Relaxed structures from a DFT study of interstitial H in amorphous In-Ga oxide (In:Ga = 2:1)

They can include metastable forms and reference structures, such as a clean host or a free molecule. Learned potentials proposed many of the starting structures, and made any amorphous part.

A periodic cell (Ga24HIn48O108, charge +1), relaxed in r2SCAN:
181
Lattice="13.1454 0 0 0 13.1454 0 0 0 13.1454" pbc="T T T"
Ga 4.784 2.743 0.007
In 7.59 0.897 0.118
Ga 10.747 2.639 0.174
O 11.838 5.985 0.339
O 4.676 6.593 0.512
O 3.344 11.717 0.468
O 9.678 8.222 0.553
In 12.046 12.717 0.619
O 11.243 10.757 0.652
O 5.909 12.798 0.73
O 2.305 8.693 0.808
O 8.982 12.681 0.796
O 3.744 1.247 0.934
O 7.098 5.399 0.921
O 1.492 5.692 0.938
O 7.19 9.807 0.929
O 0.628 0.901 1.012
O 9.056 2.224 1.011
O 6.337 2.406 1.018
In 9.166 10.614 1.041
O 3.836 3.928 1.211
In 7.782 7.484 1.161
In 13.03 4.481 1.433
In 5.425 10.987 1.579
Ga 12.542 9.812 1.717
O 0.986 10.941 1.771
In 10.825 6.878 1.908
In 2.295 12.973 1.86
O 11.471 3.035 1.953
In 7.894 3.765 2.042
O 12.772 7.967 2.081
In 5.287 5.702 2.344
In 5.314 1.056 2.444
O 4.414 9.375 2.356
O 11.443 0.03 2.616
In 9.243 0.652 2.611
O 9.284 5.457 2.602
Ga 2.913 3.663 2.764
In 2.384 9.582 2.783
In 12.896 1.649 2.889
O 1.121 3.341 2.92
O 6.735 7.273 2.892
O 9.258 11.27 3.055
O 4.054 12.472 3.082
O 12.165 5.54 3.172
O 6.273 4.159 3.328
O 9.863 8.075 3.344
O 7.102 0.715 3.428
O 11.862 10.202 3.462
O 8.97 2.711 3.649
O 3.628 5.152 3.6
O 3.933 2.312 3.733
In 10.565 4.074 3.744
Ga 0.274 6.892 3.659
O 6.228 10.992 3.71
O 1.382 0.435 3.76
O 1.876 7.899 3.865
In 5.645 8.771 3.992
Ga 10.9 11.767 3.985
In 8.51 6.838 4.426
O 1.562 10.645 4.538
O 12.022 2.598 4.608
Ga 10.907 8.95 4.618
Ga 4.654 11.577 4.601
O 9.658 0.172 4.681
In 8.081 10.798 4.7
O 1.228 5.69 4.831
O 4.749 7.119 4.878
In 5.125 3.737 4.975
Ga 2.951 6.492 4.999
Ga 0.803 12.234 4.962
In 7.948 1.561 5.144
O 12.433 7.806 5.064
O 7.509 8.725 5.101
O 4.244 9.912 5.202
In 3.014 1.253 5.332
In 0.376 3.908 5.34
O 9.89 5.255 5.399
O 12.161 12.434 5.356
O 10.17 10.529 5.456
O 7.236 5.837 5.739
In 1.008 9.009 5.721
In 11.115 1.118 5.946
O 9.938 7.938 6.05
O 4.228 12.711 5.987
O 6.809 3.102 6.123
O 4.048 5.154 6.233
O 1.817 2.778 6.299
Ga 5.604 6.355 6.418
H 6.438 8.592 6.376
O 1.633 13.06 6.439
In 11.368 6.487 6.486
O 2.458 7.716 6.498
O 4.427 2.318 6.59
O 9.524 2.439 6.622
In 8.386 4.375 6.735
O 7.52 10.76 6.711
O 12.351 4.738 6.853
O 7.313 0.589 6.954
O 12.662 9.869 7.028
O 5.84 8.218 7.092
In 3.87 9.166 7.122
In 8.636 9.037 7.252
In 11.084 11.226 7.282
O 12.332 1.918 7.426
Ga 3.093 12.085 7.434
O 2.128 10.445 7.489
In 3.198 3.904 7.647
Ga 6.016 2.08 7.712
O 10.283 13.101 7.658
In 6.43 12.027 7.865
Ga 8.9 1.241 8.023
In 1.003 1.34 8.005
O 5.982 5.757 8.151
O 4.574 11.094 8.172
In 11.311 3.54 8.257
O 9.513 4.739 8.486
Ga 0.64 10.011 8.512
O 11.237 6.963 8.558
O 9.763 10.223 8.568
O 7.607 2.511 8.666
O 8.229 7.6 8.726
O 2.566 0.065 8.847
O 5.442 0.669 8.958
O 4.799 3.282 9.003
O 2.224 5.357 9.009
O 2.086 2.75 9.084
O 3.95 8.489 9.13
Ga 9.547 6.443 9.221
In 6.126 7.656 9.235
O 0.723 8.362 9.308
O 10.087 2.039 9.418
O 12.923 11.256 9.512
O 7.699 12.242 9.572
Ga 5.618 4.761 9.694
In 2.475 7.236 9.791
O 12.495 4.022 9.898
Ga 12.291 7.589 9.934
O 6.37 9.607 9.941
In 3.716 1.649 10.036
Ga 1.172 4.2 10.002
Ga 9.058 11.059 10.055
O 0.101 1.045 10.226
In 4.37 10.362 10.261
In 11.213 0.656 10.433
Ga 6.427 0.23 10.518
In 8.531 3.114 10.504
In 1.336 12.425 10.466
O 7.216 4.67 10.633
O 5.105 6.382 10.56
O 2.381 10.632 10.831
O 10.501 11.933 10.826
O 11.142 8.722 10.865
O 9.904 6.41 11.021
O 13.119 6.42 11.096
O 7.782 1.246 11.278
O 5.263 12.068 11.266
In 11.95 10.508 11.466
O 2.535 0.661 11.609
O 1.898 3.686 11.624
In 11.551 5.014 11.597
O 8.825 9.934 11.581
O 5.059 1.459 11.707
Ga 9.564 8.101 11.786
O 9.975 3.653 11.944
O 4.765 4.172 11.949
O 2.59 7.089 11.871
In 6.78 9.522 11.97
In 0.805 1.92 12.184
In 6.274 5.726 12.213
O 7.527 7.543 12.178
O 0.197 11.938 12.245
O 4.714 9.419 12.306
O 11.323 1.046 12.52
Ga 4.256 13.077 12.62
In 3.025 5.125 12.74
O 12.566 3.402 12.784
O 13.132 9.264 12.805
In 1.774 10.466 12.86
In 0.549 7.283 13.079
Ga 3.774 8.061 13.063

A periodic cell (Ga24HIn48O108, charge +1), relaxed in HSE06:
181
Lattice="13.1454 0 0 0 13.1454 0 0 0 13.1454" pbc="T T T"
Ga 4.777 2.743 0.012
In 7.57 0.909 0.145
Ga 10.742 2.64 0.181
O 11.832 5.968 0.336
O 4.662 6.585 0.498
O 3.324 11.736 0.48
O 9.674 8.189 0.557
In 12.071 12.714 0.633
O 11.223 10.77 0.657
O 5.894 12.798 0.744
O 2.323 8.694 0.784
O 3.746 1.249 0.948
O 7.083 5.386 0.925
O 1.472 5.697 0.891
O 7.205 9.834 0.915
O 8.933 12.704 0.859
O 0.638 0.9 1.009
O 9.039 2.254 1.02
O 6.323 2.406 1.031
In 9.156 10.65 1.072
O 3.821 3.925 1.204
In 7.796 7.448 1.166
In 13.033 4.482 1.418
In 5.459 10.993 1.604
Ga 12.529 9.805 1.705
O 0.977 10.918 1.773
In 10.827 6.87 1.902
In 2.309 12.99 1.866
O 11.473 3.038 1.953
In 7.875 3.773 2.065
O 12.753 7.963 2.081
In 5.27 5.711 2.332
O 4.399 9.436 2.401
In 5.308 1.061 2.452
O 11.447 0.045 2.605
In 9.259 0.708 2.615
O 9.274 5.466 2.591
Ga 2.913 3.68 2.765
In 2.363 9.567 2.763
In 12.908 1.662 2.882
O 1.125 3.341 2.866
O 6.707 7.286 2.866
O 9.256 11.243 3.082
O 4.059 12.507 3.105
O 12.161 5.542 3.153
O 6.251 4.182 3.332
O 9.869 8.055 3.35
O 7.104 0.77 3.423
O 11.849 10.205 3.45
O 3.602 5.197 3.561
O 1.383 0.438 3.749
O 8.971 2.742 3.663
In 10.574 4.087 3.721
Ga 0.254 6.892 3.665
O 6.234 11.008 3.725
O 3.929 2.336 3.752
O 1.853 7.9 3.854
In 5.625 8.768 4.001
Ga 10.897 11.777 3.973
In 8.503 6.851 4.424
O 1.56 10.644 4.537
O 12.045 2.618 4.603
Ga 10.904 8.956 4.604
Ga 4.649 11.578 4.603
O 9.678 0.207 4.655
In 8.078 10.751 4.704
O 1.213 5.681 4.828
O 4.737 7.122 4.886
In 5.151 3.717 4.986
Ga 2.94 6.493 4.977
Ga 0.811 12.241 4.957
In 7.96 1.548 5.149
O 12.424 7.812 5.074
O 7.489 8.712 5.078
O 4.276 9.923 5.236
In 3.026 1.26 5.34
O 12.165 12.449 5.33
In 0.371 3.916 5.389
O 9.901 5.27 5.37
O 10.174 10.532 5.449
O 7.245 5.836 5.737
In 0.999 9.019 5.711
In 11.136 1.129 5.933
O 9.926 7.947 6.048
O 4.211 12.712 5.986
O 6.838 3.093 6.13
O 4.061 5.125 6.204
O 1.835 2.788 6.304
Ga 5.605 6.35 6.405
H 6.42 8.601 6.395
O 1.637 13.077 6.432
In 11.349 6.496 6.485
O 2.448 7.734 6.473
O 4.453 2.313 6.59
O 9.535 2.433 6.615
In 8.424 4.372 6.681
O 7.532 10.726 6.719
O 12.322 4.748 6.859
O 7.317 0.57 6.951
O 12.678 9.915 7.022
O 5.824 8.212 7.09
In 3.859 9.165 7.128
In 8.653 9.027 7.279
In 11.069 11.228 7.255
O 12.35 1.931 7.42
Ga 3.103 12.088 7.443
O 2.14 10.454 7.504
In 3.231 3.899 7.647
O 10.287 13.1 7.605
Ga 6.037 2.058 7.718
In 6.452 12.003 7.871
Ga 8.923 1.234 8.011
In 1.015 1.344 7.998
O 5.942 5.769 8.145
O 4.588 11.1 8.184
In 11.317 3.534 8.271
O 9.524 4.745 8.437
O 11.217 6.984 8.546
Ga 0.645 10.019 8.512
O 9.773 10.235 8.56
O 7.624 2.455 8.688
O 8.217 7.586 8.719
O 2.551 0.065 8.848
O 5.447 0.662 8.967
O 4.811 3.278 9.005
O 2.23 5.35 8.998
O 2.107 2.741 9.076
O 3.928 8.482 9.129
Ga 9.539 6.431 9.211
In 6.108 7.654 9.223
O 0.706 8.356 9.286
O 10.104 2.017 9.424
O 12.96 11.24 9.553
O 7.693 12.211 9.582
Ga 5.64 4.758 9.686
In 2.444 7.235 9.766
O 12.508 4.04 9.889
Ga 12.27 7.598 9.926
In 3.732 1.636 10.034
Ga 1.188 4.184 9.986
O 6.349 9.579 9.959
Ga 9.071 11.049 10.061
O 0.095 1.045 10.27
In 4.374 10.357 10.273
Ga 6.427 0.206 10.523
In 11.216 0.668 10.495
In 8.525 3.064 10.52
In 1.344 12.43 10.485
O 7.221 4.623 10.642
O 5.154 6.372 10.565
O 10.515 11.931 10.815
O 11.149 8.735 10.876
O 2.4 10.651 10.861
O 9.918 6.416 11.004
O 13.089 6.44 11.097
O 7.768 1.217 11.307
O 5.248 12.074 11.269
In 11.962 10.513 11.467
O 2.538 0.674 11.603
O 1.892 3.696 11.619
In 11.558 5.005 11.597
O 8.815 9.904 11.557
O 5.046 1.461 11.717
O 2.59 7.074 11.835
Ga 9.577 8.096 11.794
O 9.993 3.631 11.921
O 4.762 4.173 11.96
In 6.787 9.48 11.975
In 0.836 1.931 12.192
In 6.283 5.701 12.213
O 7.53 7.519 12.205
O 4.728 9.402 12.301
O 0.196 11.932 12.26
O 11.267 1.019 12.566
Ga 4.257 13.075 12.631
In 3.026 5.125 12.735
O 12.566 3.379 12.784
O 13.128 9.265 12.823
In 1.774 10.47 12.872
Ga 3.767 8.044 13.018
In 0.535 7.283 13.061

A periodic cell (Ga24HIn48O108, charge +1), relaxed in r2SCAN:
181
Lattice="13.1454 0 0 0 13.1454 0 0 0 13.1454" pbc="T T T"
Ga 4.789 2.75 0.003
In 7.597 0.877 0.115
Ga 10.778 2.634 0.191
O 11.834 5.982 0.353
O 4.699 6.607 0.45
O 9.613 8.207 0.549
O 3.331 11.735 0.457
In 12.063 12.693 0.628
O 11.235 10.739 0.66
O 5.902 12.819 0.718
O 7.1 5.382 0.84
O 2.284 8.672 0.778
O 8.982 12.663 0.806
O 3.756 1.276 0.924
O 1.488 5.701 0.931
O 7.148 9.821 0.912
O 0.64 0.898 1.019
O 9.072 2.208 0.992
O 6.355 2.401 0.979
In 9.15 10.593 1.028
In 7.68 7.492 1.077
O 3.841 3.958 1.24
In 13.028 4.497 1.461
In 5.418 11.038 1.599
Ga 12.516 9.805 1.733
O 0.955 10.933 1.754
In 10.796 6.881 1.894
In 2.316 12.995 1.859
O 11.477 3.037 1.971
In 7.913 3.756 1.99
O 12.747 7.965 2.083
In 5.279 5.617 2.259
O 4.358 9.422 2.295
In 5.333 1.108 2.451
O 11.447 0.02 2.619
In 9.254 0.652 2.604
O 9.283 5.426 2.6
Ga 2.922 3.661 2.797
O 6.666 7.247 2.822
In 2.332 9.578 2.764
In 12.9 1.65 2.891
O 1.124 3.351 2.936
O 9.259 11.221 3.055
O 4.082 12.483 3.062
O 6.243 4.045 3.228
O 12.143 5.545 3.2
O 7.115 0.687 3.421
O 9.845 8.048 3.368
O 11.847 10.182 3.48
O 8.984 2.686 3.621
O 3.939 2.307 3.738
O 3.675 5.123 3.663
Ga 0.242 6.904 3.695
O 6.227 10.973 3.722
O 1.388 0.439 3.753
In 10.555 4.062 3.787
O 1.841 7.919 3.884
In 5.538 8.747 3.892
Ga 10.899 11.754 3.985
In 8.504 6.734 4.331
O 1.546 10.652 4.523
O 12.022 2.591 4.615
Ga 10.873 8.942 4.644
Ga 4.645 11.576 4.594
O 9.642 0.132 4.675
In 8.086 10.88 4.721
O 1.24 5.693 4.831
O 4.708 7.165 4.897
In 5.162 3.8 4.971
Ga 2.954 6.496 5.047
O 7.443 8.708 4.955
Ga 0.802 12.242 4.954
In 7.959 1.569 5.132
O 12.394 7.805 5.103
O 4.219 9.909 5.176
In 3.021 1.262 5.335
In 0.372 3.917 5.343
O 9.824 5.246 5.432
O 12.158 12.436 5.354
O 7.122 5.723 5.453
O 10.163 10.527 5.476
In 1.028 9.022 5.74
H 6.958 8.646 5.813
In 11.1 1.117 5.944
O 4.223 12.71 5.974
O 6.797 3.046 6.1
O 9.842 7.938 6.078
O 1.815 2.79 6.299
O 4.116 5.21 6.319
Ga 5.686 6.389 6.401
O 1.636 13.056 6.43
In 11.297 6.481 6.499
O 2.452 7.71 6.53
O 4.413 2.33 6.576
O 9.504 2.434 6.617
O 7.533 10.651 6.72
In 8.223 4.441 6.822
O 12.317 4.741 6.83
O 7.312 0.535 6.934
O 12.678 9.877 7.032
In 3.969 9.097 7.097
O 5.891 8.097 7.157
In 11.13 11.25 7.282
O 12.336 1.906 7.424
In 8.716 9.047 7.423
Ga 3.099 12.057 7.416
O 2.158 10.408 7.477
In 3.211 3.904 7.648
O 10.273 13.092 7.632
Ga 6.002 2.036 7.682
O 6.513 5.448 7.923
In 6.459 11.972 7.873
Ga 8.89 1.225 8.005
In 1.016 1.337 7.988
O 4.592 11.072 8.138
In 11.294 3.528 8.232
O 9.518 4.719 8.499
Ga 0.668 10.019 8.515
O 11.202 6.969 8.57
O 9.832 10.284 8.633
O 7.591 2.474 8.669
O 2.574 0.049 8.831
O 5.434 0.643 8.946
O 8.273 7.634 8.883
O 4.839 3.278 8.97
O 2.171 5.349 8.965
O 2.108 2.738 9.076
In 6.15 7.729 9.21
O 3.926 8.508 9.158
Ga 9.547 6.388 9.28
O 0.696 8.371 9.316
O 10.095 2.007 9.403
Ga 5.888 4.687 9.48
O 12.922 11.272 9.491
O 7.72 12.257 9.562
In 2.445 7.226 9.737
O 12.484 4.011 9.884
Ga 12.266 7.597 9.94
O 6.376 9.679 9.91
In 3.733 1.659 10.025
Ga 1.162 4.178 9.979
Ga 9.078 11.109 10.105
O 0.119 1.063 10.229
In 4.341 10.375 10.233
O 5.202 6.255 10.286
Ga 6.423 0.23 10.508
In 11.241 0.673 10.455
In 8.577 3.045 10.519
In 1.339 12.441 10.457
O 7.287 4.599 10.671
O 2.358 10.643 10.817
O 11.107 8.728 10.865
O 10.519 11.963 10.879
O 9.91 6.394 11.075
O 13.103 6.427 11.096
O 7.805 1.201 11.277
O 5.273 12.057 11.267
In 11.959 10.503 11.447
O 2.55 0.666 11.602
O 1.888 3.677 11.605
In 11.568 5.002 11.607
O 8.813 9.969 11.614
O 5.075 1.461 11.687
O 2.615 7.056 11.819
Ga 9.527 8.107 11.773
O 10.017 3.619 11.942
In 6.748 9.59 11.947
O 4.737 4.175 11.968
In 6.231 5.708 12.118
O 7.461 7.572 12.099
In 0.812 1.917 12.196
O 4.683 9.404 12.241
O 0.197 11.942 12.236
O 11.369 1.047 12.54
Ga 4.257 13.088 12.607
In 2.997 5.11 12.726
O 12.59 3.411 12.809
O 13.13 9.259 12.77
In 1.765 10.469 12.85
Ga 3.753 8.057 13.021
In 0.54 7.285 13.071

A periodic cell (Ga24HIn48O108, charge +1), relaxed in HSE06:
181
Lattice="13.1454 0 0 0 13.1454 0 0 0 13.1454" pbc="T T T"
Ga 4.782 2.752 0.01
In 7.574 0.889 0.138
Ga 10.77 2.635 0.196
O 11.827 5.967 0.35
O 4.679 6.596 0.441
O 3.304 11.757 0.467
O 9.608 8.175 0.551
In 12.083 12.693 0.639
O 11.212 10.755 0.667
O 5.885 12.817 0.728
O 7.085 5.37 0.843
O 2.296 8.677 0.759
O 3.755 1.28 0.94
O 1.467 5.707 0.892
O 7.163 9.847 0.902
O 8.93 12.686 0.867
O 0.647 0.899 1.014
O 9.051 2.239 0.994
O 6.338 2.399 0.997
In 7.694 7.457 1.081
In 9.138 10.629 1.061
O 3.829 3.959 1.236
In 13.029 4.496 1.447
In 5.444 11.041 1.62
Ga 12.498 9.801 1.721
O 0.941 10.91 1.757
In 10.798 6.873 1.889
In 2.329 13.018 1.865
O 11.477 3.04 1.97
In 7.893 3.764 2.01
O 12.726 7.964 2.083
In 5.261 5.627 2.253
O 4.339 9.479 2.341
In 5.327 1.103 2.459
O 11.45 0.035 2.606
In 9.265 0.707 2.606
O 9.273 5.437 2.596
In 2.308 9.569 2.748
Ga 2.922 3.662 2.795
O 6.635 7.266 2.793
In 12.908 1.662 2.884
O 1.128 3.347 2.882
O 9.254 11.196 3.082
O 4.087 12.505 3.079
O 6.229 4.077 3.237
O 12.139 5.547 3.181
O 7.117 0.738 3.418
O 9.851 8.033 3.371
O 11.834 10.19 3.469
O 8.986 2.714 3.626
O 3.662 5.131 3.647
O 1.385 0.44 3.741
Ga 0.225 6.902 3.699
O 6.232 10.985 3.731
O 3.934 2.314 3.751
In 10.563 4.072 3.772
O 1.821 7.918 3.87
In 5.515 8.739 3.899
Ga 10.893 11.769 3.974
In 8.517 6.732 4.327
O 1.547 10.652 4.525
O 9.667 0.171 4.648
O 12.044 2.613 4.611
Ga 10.874 8.95 4.628
Ga 4.64 11.572 4.595
In 8.078 10.827 4.723
O 1.228 5.684 4.824
O 4.699 7.152 4.889
O 7.419 8.694 4.946
In 5.166 3.783 4.971
Ga 2.945 6.496 5.029
Ga 0.808 12.248 4.95
In 7.971 1.566 5.134
O 12.389 7.811 5.109
O 4.257 9.913 5.212
In 3.033 1.265 5.347
O 12.162 12.45 5.334
In 0.37 3.925 5.39
O 9.837 5.253 5.414
O 7.144 5.743 5.452
O 10.164 10.529 5.47
In 1.021 9.031 5.73
H 6.955 8.632 5.81
In 11.118 1.133 5.934
O 4.208 12.705 5.973
O 6.813 3.041 6.094
O 9.841 7.947 6.071
O 1.83 2.8 6.305
O 4.128 5.187 6.304
Ga 5.686 6.374 6.391
O 1.639 13.073 6.423
In 11.284 6.485 6.497
O 2.445 7.726 6.502
O 4.431 2.326 6.576
O 9.511 2.431 6.606
O 7.546 10.624 6.725
In 8.234 4.445 6.796
O 12.302 4.754 6.84
O 7.316 0.524 6.934
O 12.694 9.923 7.024
In 3.957 9.094 7.11
O 5.856 8.068 7.165
In 11.116 11.257 7.249
O 12.352 1.922 7.421
In 8.742 9.04 7.434
Ga 3.109 12.058 7.427
O 2.17 10.416 7.49
O 10.28 13.096 7.587
Ga 6.02 2.023 7.684
In 3.24 3.897 7.654
O 6.527 5.408 7.896
In 6.477 11.957 7.871
Ga 8.912 1.228 7.988
In 1.027 1.343 7.982
In 11.303 3.529 8.246
O 4.607 11.079 8.153
O 9.537 4.732 8.457
Ga 0.672 10.026 8.513
O 11.19 6.994 8.556
O 9.842 10.297 8.617
O 7.608 2.443 8.678
O 2.557 0.049 8.831
O 8.263 7.622 8.859
O 5.441 0.643 8.953
O 4.852 3.273 8.972
O 2.186 5.344 8.963
O 2.125 2.73 9.074
In 6.143 7.735 9.202
O 3.904 8.506 9.164
Ga 9.546 6.386 9.266
O 0.687 8.366 9.294
O 10.108 1.989 9.41
Ga 5.926 4.673 9.465
O 12.96 11.256 9.532
O 7.707 12.22 9.572
In 2.423 7.227 9.724
O 12.498 4.032 9.877
Ga 12.254 7.605 9.931
O 6.356 9.654 9.938
In 3.749 1.647 10.023
Ga 1.178 4.169 9.97
Ga 9.088 11.095 10.105
In 4.344 10.37 10.25
O 0.11 1.062 10.273
O 5.259 6.241 10.273
Ga 6.42 0.204 10.51
In 11.24 0.682 10.508
In 8.574 2.997 10.535
In 1.347 12.447 10.476
O 7.291 4.548 10.686
O 11.12 8.742 10.87
O 2.378 10.664 10.851
O 10.53 11.957 10.862
O 9.924 6.404 11.054
O 13.076 6.447 11.101
O 7.787 1.173 11.301
O 5.249 12.068 11.268
In 11.972 10.511 11.444
O 2.552 0.681 11.596
O 1.88 3.691 11.606
In 11.574 4.995 11.606
O 8.806 9.935 11.586
O 5.061 1.466 11.701
O 2.617 7.045 11.793
Ga 9.549 8.105 11.781
O 10.034 3.601 11.918
O 4.731 4.18 11.982
In 6.757 9.543 11.958
In 6.235 5.684 12.115
O 7.456 7.543 12.125
In 0.84 1.929 12.202
O 4.698 9.391 12.247
O 0.194 11.937 12.25
O 11.308 1.021 12.58
Ga 4.252 13.09 12.616
In 2.996 5.114 12.726
O 12.587 3.39 12.809
O 13.12 9.263 12.79
In 1.76 10.476 12.864
Ga 3.747 8.044 12.989
In 0.522 7.289 13.06

A periodic cell (Ga24HIn48O108, charge +1), relaxed in r2SCAN:
181
Lattice="13.1454 0 0 0 13.1454 0 0 0 13.1454" pbc="T T T"
In 7.55 0.799 0.135
Ga 4.76 2.725 0.069
Ga 10.723 2.633 0.167
O 11.891 6.038 0.288
O 4.656 6.559 0.485
O 9.685 8.19 0.484
O 3.316 11.728 0.561
In 11.982 12.708 0.595
O 11.286 10.689 0.714
O 9.016 12.616 0.74
O 2.286 8.691 0.818
O 5.857 12.759 0.808
O 6.989 5.171 0.853
O 1.493 5.721 0.933
O 7.235 9.841 0.932
O 0.581 0.904 0.997
O 3.715 1.241 0.978
O 9.034 2.151 0.994
O 6.303 2.322 1.072
In 7.951 7.066 1.102
In 9.191 10.552 1.104
O 3.839 3.946 1.26
In 13.033 4.504 1.405
In 5.405 10.834 1.394
O 0.966 10.936 1.784
O 11.44 3.086 1.937
In 10.941 6.99 1.857
Ga 12.524 9.892 1.908
In 2.247 13.008 1.905
In 7.817 3.645 2.035
O 12.84 8.058 2.068
In 5.269 5.688 2.337
O 9.251 5.628 2.408
O 4.386 9.384 2.417
In 5.301 0.968 2.499
O 11.424 0.041 2.605
In 9.227 0.592 2.594
Ga 2.893 3.668 2.794
O 6.74 7.248 2.765
In 2.358 9.561 2.793
In 12.854 1.673 2.868
O 1.099 3.356 2.887
O 12.17 5.597 3.13
O 9.271 11.373 3.063
O 9.989 8.166 3.293
O 7.143 0.772 3.448
O 6.345 4.265 3.422
O 3.875 12.715 3.414
O 8.993 2.776 3.602
O 11.899 10.279 3.603
O 1.271 0.447 3.741
O 3.951 2.353 3.734
In 10.583 4.115 3.705
O 3.632 5.139 3.65
Ga 0.289 6.89 3.714
O 6.191 11.081 3.671
O 1.891 7.884 3.898
In 5.679 8.766 3.982
Ga 10.898 11.835 4.048
In 8.565 6.858 4.191
O 1.57 10.635 4.54
O 12.016 2.633 4.594
Ga 4.67 11.557 4.646
O 9.68 0.244 4.698
Ga 10.885 9.001 4.699
In 8.056 10.922 4.692
O 7.623 8.841 4.776
O 1.244 5.673 4.861
O 4.801 7.099 4.857
In 5.1 3.755 4.979
Ga 2.984 6.495 5.034
Ga 0.806 12.231 4.951
In 8.003 1.677 5.141
O 12.444 7.829 5.089
In 3.137 1.151 5.276
O 9.851 5.292 5.286
O 4.299 9.887 5.256
In 0.395 3.883 5.377
O 12.183 12.478 5.416
O 10.147 10.625 5.45
O 7.431 6.28 5.813
In 1.051 9.008 5.761
In 11.134 1.166 5.967
O 9.904 7.989 6.042
O 6.843 3.186 6.099
O 4.42 12.646 6.146
O 1.877 2.738 6.267
O 4.105 5.198 6.305
Ga 5.67 6.391 6.424
In 11.308 6.497 6.444
O 1.753 13.029 6.38
O 4.473 2.301 6.544
O 2.509 7.709 6.522
O 9.547 2.49 6.65
O 7.535 10.709 6.745
In 8.262 4.566 6.794
O 12.3 4.744 6.802
O 7.33 0.62 6.922
In 8.011 8.536 6.852
O 12.661 9.892 7.034
In 3.958 9.123 7.185
O 5.845 8.095 7.252
In 11.086 11.232 7.253
O 12.385 1.95 7.419
O 2.154 10.413 7.471
Ga 3.137 12.042 7.475
In 3.204 3.886 7.641
Ga 6.024 2.077 7.7
O 10.306 13.117 7.695
H 8.753 10.686 7.82
In 6.339 12.072 7.762
In 1.064 1.33 7.94
O 6.418 5.404 7.923
Ga 8.905 1.277 8.011
In 11.277 3.555 8.219
O 4.585 11.038 8.263
O 9.537 4.805 8.438
O 9.489 10.37 8.43
O 11.264 6.97 8.515
Ga 0.665 10.023 8.503
O 7.59 2.481 8.708
O 2.563 0.052 8.842
O 8.212 7.624 8.75
O 5.418 0.663 8.953
O 4.811 3.252 8.966
O 2.174 5.338 8.959
O 2.098 2.735 9.083
Ga 9.577 6.499 9.189
O 0.749 8.359 9.248
O 3.924 8.509 9.242
In 6.125 7.676 9.3
O 10.089 2.045 9.427
Ga 5.856 4.654 9.494
O 12.945 11.278 9.487
O 7.604 12.188 9.546
In 2.457 7.198 9.771
O 12.466 4.002 9.874
Ga 12.333 7.581 9.879
Ga 1.144 4.186 9.978
In 3.727 1.681 10.074
O 6.347 9.569 10.098
Ga 8.965 11.063 10.108
O 0.101 1.041 10.222
O 5.131 6.2 10.314
In 4.389 10.368 10.348
In 11.223 0.617 10.378
Ga 6.393 0.19 10.507
In 1.349 12.445 10.473
In 8.544 3.017 10.575
O 7.236 4.558 10.693
O 11.143 8.762 10.703
O 10.485 11.89 10.772
O 2.41 10.683 10.883
O 0.009 6.4 11.033
O 9.937 6.428 10.994
O 7.774 1.154 11.298
O 5.213 12.093 11.319
In 11.994 10.505 11.389
O 8.834 9.856 11.547
O 2.532 0.674 11.631
O 1.843 3.682 11.615
In 11.562 5.011 11.571
Ga 9.677 8.121 11.734
O 5.056 1.46 11.751
O 2.647 7.08 11.854
O 9.957 3.686 11.98
O 4.678 4.11 11.972
In 6.152 5.635 12.149
In 6.83 9.363 12.076
In 0.756 1.91 12.176
O 7.451 7.374 12.202
O 0.165 11.961 12.243
O 11.304 1.049 12.479
O 0.087 9.226 12.513
O 4.755 9.484 12.525
In 2.986 5.095 12.747
Ga 4.204 13.095 12.653
O 12.539 3.409 12.782
In 1.741 10.481 12.88
In 0.586 7.308 13.026
Ga 3.764 8.055 13.103
